Relaxed structures from a DFT study of gaseous RuCl; name: ruthenium monochloride

They can include metastable forms and fragments. An ion may have rearranged or come apart. Learned potentials proposed many of the starting structures.

The neutral form of RuCl (1 Cl and 1 Ru atoms, quartet), relaxed in ωB97X-D3(BJ):
2
pbc="F F F"
Ru -0.119 -0.507 -1.006
Cl 0.119 0.507 1.006

The cation of RuCl (1 Cl and 1 Ru atoms, charge +1, quintet), relaxed in ωB97X-D3(BJ):
2
pbc="F F F"
Ru -0.111 -0.495 -0.941
Cl 0.111 0.495 0.941

The anion of RuCl (1 Cl and 1 Ru atoms, charge -1, quintet), relaxed in ωB97X-D3(BJ):
2
pbc="F F F"
Ru -0.132 -0.556 -1.05
Cl 0.132 0.556 1.05
